Relaxed structures from a DFT study of interstitial H near the interface of amorphous HfO2 on amorphous InGaZnO4

They can include metastable forms and reference structures, such as a clean host or a free molecule. Learned potentials proposed many of the starting structures, and made any amorphous part.

A periodic cell (Ga20HHf40In20O160Zn20, charge +1), relaxed in r2SCAN:
261
Lattice="11 0 0 0 11 0 0 0 26.3517" pbc="T T T"
O 7.872 1.06 0.06
O 6.058 8.427 0.118
In 1.726 9.341 0.221
O 4.398 5.734 0.444
O 5.186 0.106 0.47
Ga 0.901 4.37 0.707
O 3.437 8.292 0.676
In 9.528 2.201 0.861
O 10.416 5.654 0.915
Zn 5.246 2.045 0.961
O 0.202 8.015 1.122
O 7.659 9.797 1.54
Zn 7.004 7.571 1.617
O 7.211 5.491 1.682
In 4.831 9.592 1.82
In 1.903 1.069 1.893
In 9.715 9.594 1.876
O 0.751 10.331 1.857
Zn 7.275 0.625 2.046
O 0.797 2.881 1.989
O 1.862 5.397 1.988
O 3.679 2.181 2.177
Ga 9.017 5.564 2.248
In 3.649 6.635 2.201
O 6.619 2.462 2.335
O 8.806 7.504 2.359
Ga 0.653 6.794 2.453
O 9.251 3.717 2.62
O 9.25 0.94 2.674
Zn 6.171 4.257 2.795
O 5.369 7.783 2.797
Zn 2.947 3.799 2.867
O 3.211 10.475 2.866
O 1.98 7.853 3.135
O 4.518 4.902 3.445
O 5.88 10.891 3.389
Ga 1.599 9.639 3.567
Zn 4.284 0.993 3.674
O 10.481 5.972 3.665
Zn 8.153 2.5 3.78
In 0.118 3.887 3.773
O 10.355 9.367 3.98
O 1.237 0.655 4.099
In 9.148 7.645 4.544
In 10.22 0.459 4.625
O 2.009 3.999 4.583
O 7.684 6.021 4.568
In 5.811 7.199 4.756
Ga 6.86 10.395 4.833
O 3.688 6.836 4.941
O 6.832 3.254 5.035
O 7.304 8.67 5.004
O 10.188 2.696 5.19
O 8.212 0.655 5.266
O 3.796 1.781 5.369
In 3.674 4.817 5.512
O 2.015 9.436 5.454
Ga 7.275 4.806 5.885
In 2.12 0.638 6.029
Zn 5.5 2.166 6.036
Ga 3.003 8.022 6.112
O 5.977 0.099 6.317
O 5.628 5.565 6.32
O 9.922 7.602 6.516
O 0.094 10.983 6.626
O 4.764 8.471 6.703
Zn 0.417 8.868 6.77
Ga 10.592 3.147 6.915
Ga 7.758 0.961 7.083
H 2.065 3.177 7.239
O 1.402 2.414 7.369
O 0.057 4.848 7.403
O 8.362 4.87 7.386
O 1.861 7.478 7.429
O 3.174 4.413 7.525
Ga 4.888 10.143 7.459
Ga 9.724 6.156 7.599
O 6.524 2.242 7.697
Zn 5.536 6.944 7.716
O 3.143 10.729 7.697
O 9.311 2.143 7.82
O 8.43 10.544 8.049
Zn 1.722 5.671 8.099
In 10.305 0.285 8.556
O 7.181 7.228 8.676
O 0.554 9.482 8.825
In 7.802 3.456 8.936
O 5.744 10.399 9.036
Zn 1.984 2.142 9.231
Ga 4.144 4.486 9.248
O 4.46 6.38 9.206
Ga 2.353 9.935 9.21
In 7.521 9.15 9.268
Zn 5.493 1.369 9.441
O 10.227 6.662 9.353
O 3.91 2.629 9.526
O 6.069 4.439 9.99
O 3.624 8.866 9.973
O 2.361 5.351 10.085
Ga 10.869 8.303 10.099
O 2.077 0.413 10.233
O 7.164 1.93 10.277
O 10.072 0.919 10.474
In 6.297 6.546 10.547
Ga 3.126 7.1 10.522
O 8.989 3.944 10.611
O 9.246 9.04 10.594
Ga 9.606 5.667 10.8
O 1.331 2.704 10.965
O 1.382 7.88 11.069
O 6.444 8.728 11.077
Ga 4.883 9.796 11.102
O 5.019 0.628 11.29
In 8.266 0.622 11.4
Zn 0.647 0.575 11.621
In 3.388 1.822 11.595
Ga 1.68 4.376 11.641
O 8.154 6.423 11.612
Zn 6.747 3.326 11.699
O 4.509 6.702 11.835
O 10.985 5.179 11.903
O 3.48 3.897 12.12
In 9.835 3.194 12.471
In 8.571 8.42 12.56
O 0.23 9.9 12.563
O 4.2 9.374 12.781
O 7.894 2.144 12.898
Ga 4.441 5.21 12.884
Ga 1.042 8.29 12.969
O 8.012 10.46 13.041
O 6.167 4.516 13.126
O 10.744 1.521 13.218
O 2.575 0.955 13.286
O 10.373 7.441 13.343
O 1.999 6.658 13.44
Zn 5.516 8.26 13.509
O 1.161 3.877 13.581
Zn 7.74 5.764 13.716
O 7.201 7.598 13.844
O 9.372 4.579 13.984
Zn 10.267 10.677 13.985
Hf 0.213 5.689 14.132
Zn 3.257 10.287 14.157
Hf 1.414 2.09 14.479
Hf 7.401 0.948 14.642
O 4.245 5.501 14.708
O 1.829 8.83 14.728
O 5.636 2.241 15.065
Hf 2.974 7.116 15.268
O 4.693 8.202 15.326
Hf 5.653 4.219 15.404
O 8.952 10.86 15.399
O 0.652 0.292 15.514
O 8.415 2.339 15.726
O 7.332 5.175 15.665
O 6.069 10.812 15.724
O 2.869 2.6 15.831
O 1.636 5.631 15.826
O 0.076 2.778 15.923
O 10.185 5.996 15.905
O 3.324 10.722 16.047
Hf 9.174 4.25 16.203
Hf 4.51 1.244 16.525
Hf 9.988 1.144 16.58
Hf 1.295 9.719 16.722
Hf 5.831 9.021 16.781
O 7.51 8.034 16.927
O 2.387 7.839 17.13
O 10.79 8.246 17.128
O 5.364 4.271 17.332
Hf 0.585 6.397 17.444
Hf 1.758 3.346 17.475
O 10.874 4.326 17.648
O 10.476 10.593 17.828
O 5.079 7.394 17.911
O 5.844 1.462 18.027
O 8.297 4.613 17.965
Hf 9.032 8.747 18.14
Hf 6.743 6.101 18.154
O 9.326 1.982 18.301
O 3.46 2.268 18.253
O 2.244 10.254 18.348
O 2.104 5.134 18.549
O 5.092 9.917 18.515
O 7.953 10.398 18.557
O 1.019 1.972 18.651
Hf 3.539 8.489 19.011
Hf 5.204 3.205 19.146
O 8.111 7.177 19.2
Hf 9.824 3.786 19.313
O 10.586 6.115 19.319
Hf 9.662 0.424 19.643
Hf 6.304 0.247 19.741
Hf 2.551 0.835 19.677
O 5.84 5.279 19.701
O 1.663 7.765 19.684
O 9.975 8.91 19.979
O 6.835 2.493 20.149
O 4.55 1.27 20.363
Hf 1.388 5.76 20.373
O 0.504 0.165 20.61
O 8.64 4.785 20.559
O 2.99 9.919 20.61
O 0.429 4.027 20.721
O 4.264 7.59 20.655
O 9.682 2.206 20.765
O 4.155 3.827 20.785
O 8.103 0.172 20.919
Hf 9.263 6.708 20.914
Hf 0.795 9.117 21.036
O 2.265 1.99 21.375
O 5.979 9.925 21.437
Hf 4.678 5.715 21.585
Hf 7.519 3.533 21.719
O 0.171 7.024 21.75
Hf 0.378 2.233 21.866
O 7.893 7.838 21.851
O 2.554 5.927 21.986
Hf 4.181 9.222 22.248
Hf 4.117 2.331 22.313
O 6.521 5.206 22.283
Hf 7.892 9.787 22.392
O 2.082 8.687 22.601
O 10.065 9.557 22.57
O 4.027 0.221 22.832
O 6.151 2.411 22.862
O 8.974 5.688 22.878
O 5.093 7.392 23.089
O 4.159 4.29 23.209
O 8.688 2.926 23.259
Hf 1.542 6.96 23.448
O 0.612 0.822 23.452
O 0.397 3.402 23.512
Hf 7.252 6.736 23.549
O 8.51 0.131 24.009
O 7.255 8.767 24.119
O 3.251 2.115 24.283
Hf 9.7 4.43 24.332
Hf 10.393 10.432 24.364
O 3.955 9.271 24.512
O 6.118 0.309 24.564
Hf 7.29 2.01 24.576
O 0.105 6.03 24.608
O 2.966 6.349 24.706
Hf 4.121 0.246 24.857
O 5.896 5.845 24.881
O 0.613 8.643 24.88
Hf 1.205 2.083 24.995
Hf 4.03 4.368 25.175
O 8.486 6.353 25.286
Hf 4.59 7.434 25.316
O 8.266 3.6 25.634
O 5.586 3.063 25.693
Hf 7.277 10.034 25.784
O 10.787 0.84 25.919
O 10.766 3.386 25.926
Hf 10.161 7.296 25.859
O 9.302 9.267 25.898
O 2.287 3.701 26.007
O 2.381 0.397 26.117
Zn 6.943 4.912 26.214

A periodic cell (Ga20HHf40In20O160Zn20, net moment 1 μB), relaxed in r2SCAN:
261
Lattice="11 0 0 0 11 0 0 0 26.3517" pbc="T T T"
O 7.864 1.041 0.046
O 6.057 8.399 0.086
In 1.728 9.317 0.228
O 5.173 0.091 0.45
O 4.388 5.711 0.425
Ga 0.886 4.347 0.712
O 3.444 8.27 0.66
In 9.518 2.181 0.871
O 10.385 5.602 0.88
Zn 5.236 2.026 0.99
O 0.221 7.967 1.109
O 7.621 9.781 1.524
Zn 6.99 7.522 1.584
O 7.192 5.445 1.673
In 4.84 9.579 1.813
In 9.7 9.577 1.842
O 0.751 10.305 1.837
In 1.887 1.054 1.902
O 0.774 2.863 1.986
O 1.853 5.382 1.978
Zn 7.273 0.605 2.061
O 3.666 2.165 2.195
Ga 9.003 5.524 2.23
In 3.648 6.608 2.198
O 6.633 2.438 2.344
O 8.799 7.471 2.29
Ga 0.662 6.784 2.47
O 9.267 0.852 2.606
O 9.229 3.67 2.63
O 5.369 7.762 2.766
O 3.202 10.458 2.828
Zn 2.949 3.781 2.907
Zn 6.182 4.229 2.852
O 1.992 7.841 3.133
O 5.84 10.877 3.383
O 4.514 4.897 3.45
O 10.465 5.946 3.634
Ga 1.617 9.63 3.575
Zn 4.223 0.949 3.72
Zn 8.134 2.483 3.843
In 0.107 3.861 3.786
O 10.347 9.303 3.91
O 1.222 0.641 4.087
O 7.675 5.997 4.51
In 9.129 7.621 4.506
In 10.182 0.394 4.552
O 1.995 4.031 4.596
In 5.805 7.199 4.734
Ga 6.827 10.398 4.83
O 3.696 6.838 4.939
O 7.297 8.673 4.978
O 6.772 3.277 5.054
O 8.156 0.705 5.194
O 10.167 2.653 5.174
O 3.714 1.762 5.391
O 2.086 9.458 5.441
In 3.671 4.824 5.55
Ga 7.268 4.832 5.879
In 2.003 0.659 6.092
Zn 5.402 2.213 6.06
Ga 3.018 8.023 6.117
O 5.95 0.129 6.308
O 5.657 5.643 6.328
O 10.965 10.736 6.446
O 9.915 7.538 6.467
O 4.756 8.509 6.724
Zn 0.418 8.786 6.718
Ga 10.557 3.08 6.921
Ga 7.685 1.021 7.042
O 8.334 4.906 7.39
O 1.824 7.432 7.372
O 0.042 4.776 7.454
Ga 4.864 10.184 7.467
O 0.911 1.964 7.643
O 3.309 4.547 7.598
Ga 9.741 6.132 7.594
O 6.409 2.266 7.738
Zn 5.611 7.021 7.718
O 3.149 10.828 7.73
O 9.132 2.166 7.753
O 8.371 10.576 7.984
Zn 1.722 5.614 8.053
In 10.291 0.282 8.342
H 3.43 2.536 8.673
O 7.243 7.273 8.708
O 0.606 9.55 8.818
In 7.777 3.506 8.932
O 5.731 10.406 9.056
Ga 4.197 4.689 9.271
O 4.531 6.576 9.268
O 10.271 6.706 9.333
In 7.549 9.21 9.281
Ga 2.354 10.11 9.252
Zn 5.598 1.372 9.45
Zn 1.009 2.201 9.491
O 3.953 2.739 9.467
O 6.045 4.506 10.038
O 3.582 9.011 10.048
O 2.441 5.456 10.131
Ga 10.905 8.357 10.062
O 2.033 0.567 10.306
O 10.253 0.995 10.317
O 7.239 1.973 10.306
O 9.078 3.978 10.569
In 6.342 6.629 10.578
Ga 3.159 7.226 10.553
O 9.29 9.114 10.591
Ga 9.64 5.715 10.777
O 1.378 7.924 11.105
O 6.476 8.802 11.108
Ga 4.928 9.907 11.093
O 4.966 0.759 11.244
O 1.236 2.903 11.153
In 8.468 0.698 11.37
In 3.279 1.887 11.529
O 8.2 6.465 11.623
Zn 0.653 0.442 11.705
Zn 6.782 3.316 11.743
Ga 1.736 4.582 11.725
O 10.997 5.295 11.944
O 4.543 6.78 11.903
O 3.5 3.937 12.129
In 9.955 3.267 12.458
In 8.605 8.468 12.553
O 0.153 9.854 12.621
O 4.286 9.493 12.79
O 7.96 2.178 12.903
Ga 4.497 5.237 12.88
Ga 1.03 8.269 12.99
O 8.114 10.528 13.023
O 10.72 1.498 13.196
O 6.212 4.54 13.151
O 2.528 0.97 13.256
O 2.008 6.623 13.429
O 10.365 7.468 13.449
Zn 5.532 8.275 13.47
O 1.122 3.903 13.635
Zn 7.778 5.812 13.742
O 7.23 7.642 13.842
O 9.379 4.596 14.012
Zn 10.194 10.678 14.02
Zn 3.268 10.327 14.14
Hf 0.188 5.721 14.188
Hf 1.387 2.091 14.478
Hf 7.403 0.976 14.622
O 4.253 5.488 14.713
O 1.863 8.822 14.705
O 5.633 2.248 15.049
Hf 2.995 7.112 15.26
O 4.711 8.194 15.302
Hf 5.676 4.226 15.399
O 8.898 10.857 15.45
O 0.627 0.286 15.513
O 8.394 2.348 15.737
O 7.338 5.21 15.705
O 6.055 10.823 15.706
O 2.845 2.583 15.829
O 1.634 5.655 15.843
O 0.046 2.766 15.931
O 10.174 6.006 15.965
O 3.311 10.732 16.035
Hf 9.182 4.243 16.221
Hf 4.516 1.245 16.514
Hf 9.966 1.133 16.597
Hf 1.312 9.724 16.709
Hf 5.844 9.021 16.756
O 7.525 8.044 16.913
O 2.415 7.849 17.122
O 10.816 8.254 17.129
O 5.357 4.247 17.321
Hf 1.76 3.335 17.482
Hf 0.605 6.407 17.473
O 10.888 4.316 17.66
O 10.479 10.589 17.835
O 5.098 7.387 17.891
O 5.846 1.453 18.021
O 8.301 4.584 17.981
Hf 6.757 6.09 18.135
Hf 9.042 8.746 18.129
O 9.322 1.969 18.317
O 3.463 2.26 18.251
O 2.249 10.253 18.34
O 5.097 9.907 18.496
O 2.118 5.124 18.557
O 7.958 10.39 18.559
O 1.021 1.965 18.658
Hf 3.551 8.48 18.997
Hf 5.211 3.197 19.143
O 8.125 7.164 19.182
Hf 9.835 3.769 19.321
O 10.589 6.101 19.326
Hf 6.308 0.237 19.738
Hf 9.667 0.405 19.656
Hf 2.557 0.825 19.677
O 5.846 5.267 19.681
O 1.66 7.748 19.66
O 9.976 8.911 19.971
O 6.838 2.479 20.149
O 4.553 1.257 20.358
Hf 1.394 5.747 20.383
O 0.515 0.149 20.608
O 8.642 4.766 20.556
O 4.264 7.571 20.638
O 2.997 9.902 20.597
O 0.436 4.016 20.727
O 9.691 2.19 20.775
O 4.158 3.817 20.779
O 8.101 0.163 20.921
Hf 9.262 6.687 20.914
Hf 0.798 9.102 21.026
O 2.27 1.98 21.373
O 5.979 9.908 21.424
Hf 4.679 5.704 21.581
Hf 7.524 3.517 21.724
O 0.172 7.013 21.744
O 7.892 7.818 21.84
Hf 0.385 2.22 21.877
O 2.557 5.924 21.989
Hf 4.182 9.21 22.244
Hf 4.12 2.32 22.313
O 6.521 5.189 22.272
Hf 7.897 9.766 22.387
O 2.08 8.678 22.59
O 10.066 9.542 22.558
O 4.025 0.208 22.824
O 6.151 2.399 22.86
O 8.973 5.663 22.867
O 5.092 7.375 23.076
O 4.157 4.276 23.203
O 8.69 2.907 23.262
O 0.614 0.801 23.446
O 0.397 3.387 23.514
Hf 7.253 6.715 23.55
Hf 1.532 6.958 23.455
O 8.512 0.11 24.001
O 7.264 8.749 24.106
O 3.256 2.105 24.279
Hf 9.691 4.416 24.346
Hf 10.394 10.411 24.364
O 6.115 0.29 24.548
O 3.955 9.252 24.496
Hf 7.292 1.987 24.578
O 0.097 6.014 24.6
O 2.955 6.329 24.695
Hf 4.116 0.229 24.856
O 5.893 5.824 24.869
O 0.61 8.621 24.874
Hf 1.2 2.055 25.001
Hf 4.012 4.343 25.171
O 8.482 6.329 25.267
Hf 4.584 7.41 25.31
O 8.252 3.584 25.631
O 5.575 3.047 25.707
Hf 7.267 10.018 25.779
O 10.777 0.81 25.904
O 10.756 3.349 25.919
Hf 10.152 7.267 25.867
O 9.299 9.247 25.899
O 2.27 3.681 26.002
O 2.372 0.385 26.098
Zn 6.887 4.85 26.224

A periodic cell (Ga20HHf40In20O160Zn20, net moment 1 μB), relaxed in r2SCAN:
261
Lattice="11 0 0 0 11 0 0 0 26.3517" pbc="T T T"
O 7.886 1.075 0.054
O 6.043 8.419 0.112
In 1.713 9.338 0.247
O 4.376 5.707 0.406
O 5.189 0.104 0.456
Ga 0.847 4.359 0.708
O 3.427 8.281 0.655
O 10.347 5.592 0.83
In 9.553 2.154 0.9
Zn 5.223 2.043 0.983
O 0.205 7.95 1.154
O 7.63 9.803 1.532
Zn 6.936 7.478 1.584
O 7.159 5.428 1.666
In 4.858 9.58 1.813
In 1.876 1.07 1.889
In 9.685 9.528 1.882
O 0.741 10.296 1.874
O 0.711 2.845 1.953
O 1.813 5.386 2.003
Zn 7.263 0.611 2.091
In 3.624 6.604 2.143
O 3.641 2.21 2.186
Ga 8.986 5.521 2.177
O 8.734 7.445 2.314
O 6.587 2.423 2.354
Ga 0.663 6.814 2.549
O 9.207 3.685 2.599
O 9.231 0.907 2.688
O 5.311 7.746 2.784
O 3.226 10.514 2.785
Zn 2.969 3.829 2.927
Zn 6.19 4.209 2.898
O 2.022 7.853 3.183
O 5.843 10.857 3.412
O 4.533 4.945 3.484
O 10.431 5.942 3.637
Ga 1.715 9.666 3.585
Zn 4.269 1.01 3.691
Zn 8.179 2.447 3.831
In 0.067 3.846 3.76
O 10.226 9.262 3.95
O 1.202 0.621 4.077
In 9.02 7.571 4.535
In 10.171 0.327 4.605
O 1.949 3.969 4.589
O 7.573 5.909 4.565
In 5.687 7.012 4.715
Ga 6.776 10.293 4.871
O 6.81 3.169 5.042
O 7.151 8.543 5.022
O 3.614 6.7 5.105
O 10.139 2.636 5.16
O 8.155 0.538 5.27
O 3.747 1.835 5.378
O 2.236 9.534 5.425
In 3.585 4.656 5.658
Ga 7.223 4.711 5.927
In 2.014 0.681 6.045
Zn 5.475 2.081 6.079
Ga 2.932 7.998 6.152
O 5.908 0.016 6.354
O 5.563 5.4 6.442
O 9.829 7.512 6.494
O 10.995 10.729 6.509
Ga 10.616 3.082 6.889
O 4.646 8.412 6.855
Zn 0.284 8.804 6.858
Ga 7.782 0.898 7.09
O 8.326 4.828 7.403
O 1.705 7.466 7.391
O 1.015 1.974 7.543
O 0.052 4.777 7.476
Ga 4.821 10.088 7.517
Ga 9.699 6.08 7.587
O 9.238 2.12 7.737
O 6.52 2.164 7.724
Zn 5.555 6.91 7.712
O 3.117 4.367 7.757
O 3.131 10.863 7.756
Zn 1.679 5.715 8.208
O 8.49 10.574 8.153
In 10.473 0.437 8.467
H 3.035 0.364 8.59
O 7.185 7.23 8.687
Zn 2.119 2.834 8.847
In 7.897 3.354 8.938
O 0.439 9.5 8.883
O 5.687 10.331 9.09
Ga 4.486 4.344 9.169
O 4.564 6.229 9.27
In 7.493 9.164 9.264
O 4.049 2.536 9.416
O 10.132 6.687 9.358
Zn 5.62 1.291 9.451
Ga 2.025 9.555 9.934
O 6.23 4.369 10
O 3.657 8.736 9.996
Ga 10.626 8.343 10.092
O 2.126 5.641 10.184
O 2.183 0.289 10.336
O 7.264 1.847 10.316
O 10.123 0.986 10.436
Ga 3.328 6.979 10.542
O 9.067 3.925 10.582
In 6.407 6.515 10.564
O 1.472 2.798 10.711
O 9.111 9.142 10.726
Ga 9.633 5.643 10.809
O 1.244 8.19 11.034
O 6.434 8.696 11.111
Ga 4.906 9.806 11.095
O 5.071 0.633 11.321
In 8.384 0.485 11.387
In 3.371 1.802 11.415
Zn 0.675 0.717 11.562
Ga 1.706 4.408 11.588
Zn 6.726 3.162 11.727
O 8.206 6.404 11.671
O 3.584 3.947 11.856
O 10.979 5.159 11.944
O 4.637 6.675 11.907
In 9.769 3.198 12.462
O 0.265 10.052 12.607
In 8.525 8.427 12.684
O 4.126 9.361 12.739
O 7.958 2.083 12.911
Ga 4.49 5.119 12.866
Ga 1.007 8.414 13
O 6.196 4.411 13.134
O 8.008 10.462 13.12
O 10.878 1.653 13.195
O 2.707 1.078 13.273
O 10.38 7.498 13.35
O 1.983 6.779 13.395
Zn 5.441 8.176 13.417
O 1.384 3.983 13.529
Zn 7.728 5.722 13.688
O 7.129 7.54 13.869
O 9.412 4.596 13.99
Zn 10.369 10.817 14.033
Hf 0.247 5.724 14.093
Zn 3.295 10.366 14.123
Hf 1.541 2.199 14.44
Hf 7.477 0.953 14.674
O 4.237 5.493 14.663
O 1.83 8.898 14.747
O 5.716 2.256 15.109
Hf 2.976 7.16 15.224
O 4.701 8.207 15.291
Hf 5.643 4.23 15.421
O 9.063 10.926 15.436
O 0.758 0.379 15.534
O 7.333 5.174 15.641
O 8.522 2.381 15.722
O 2.982 2.675 15.835
O 1.657 5.672 15.793
O 6.137 10.83 15.752
O 0.194 2.865 15.887
O 10.217 6.044 15.879
O 3.402 10.742 16.026
Hf 9.192 4.308 16.182
Hf 4.564 1.264 16.538
Hf 10.104 1.235 16.605
Hf 5.831 9.033 16.748
Hf 1.317 9.757 16.713
O 7.523 8.075 16.917
O 2.404 7.866 17.11
O 10.809 8.286 17.123
O 5.386 4.308 17.353
Hf 0.604 6.435 17.421
Hf 1.796 3.386 17.453
O 10.888 4.358 17.639
O 10.504 10.633 17.826
O 8.307 4.662 17.946
O 5.087 7.415 17.901
O 5.879 1.49 18.051
Hf 9.047 8.787 18.13
Hf 6.745 6.131 18.166
O 9.34 2.015 18.306
O 3.483 2.297 18.265
O 2.292 10.284 18.328
O 2.118 5.176 18.53
O 5.119 9.936 18.504
O 1.034 1.967 18.562
O 7.977 10.433 18.572
Hf 3.552 8.518 18.999
Hf 5.226 3.232 19.162
O 8.115 7.222 19.196
Hf 9.829 3.819 19.297
O 10.592 6.155 19.299
Hf 9.665 0.45 19.642
Hf 6.319 0.263 19.748
Hf 2.561 0.861 19.668
O 5.841 5.32 19.71
O 1.67 7.801 19.673
O 9.985 8.948 19.969
O 6.853 2.534 20.173
O 4.566 1.289 20.368
Hf 1.39 5.794 20.355
O 8.628 4.815 20.521
O 0.518 0.194 20.59
O 4.267 7.619 20.646
O 2.997 9.95 20.604
O 0.44 4.051 20.691
O 9.696 2.237 20.758
O 4.158 3.849 20.78
O 8.112 0.195 20.934
Hf 9.264 6.723 20.899
Hf 0.796 9.148 21.031
O 2.269 2.018 21.364
O 5.987 9.937 21.439
Hf 4.677 5.74 21.583
Hf 7.553 3.569 21.743
O 0.167 7.04 21.736
Hf 0.382 2.266 21.872
O 7.914 7.849 21.86
O 2.551 5.953 21.97
Hf 4.181 9.246 22.244
Hf 4.128 2.352 22.311
O 6.513 5.223 22.282
Hf 7.9 9.797 22.399
O 2.078 8.709 22.596
O 10.079 9.567 22.564
O 4.027 0.248 22.832
O 8.958 5.641 22.843
O 6.165 2.446 22.871
O 5.081 7.404 23.077
O 4.147 4.306 23.195
O 8.732 2.897 23.251
O 0.601 0.833 23.442
Hf 1.532 6.977 23.438
O 0.419 3.425 23.508
Hf 7.259 6.739 23.555
O 8.519 0.125 24.016
O 7.243 8.78 24.116
O 3.258 2.145 24.291
Hf 9.685 4.442 24.346
Hf 10.402 10.426 24.374
O 3.97 9.286 24.494
O 6.123 0.324 24.558
Hf 7.32 2.008 24.569
O 0.1 6.038 24.584
O 2.953 6.353 24.686
Hf 4.126 0.259 24.863
O 5.898 5.867 24.872
O 0.617 8.642 24.893
Hf 1.194 2.076 24.993
Hf 3.977 4.353 25.158
O 8.499 6.385 25.234
Hf 4.583 7.435 25.288
O 8.21 3.641 25.579
O 5.551 3.082 25.717
Hf 7.271 10.043 25.792
O 10.806 0.802 25.922
O 10.725 3.337 25.901
Hf 10.163 7.284 25.863
O 9.302 9.259 25.909
O 2.235 3.714 26.001
O 2.381 0.402 26.107
Zn 6.799 4.812 26.235
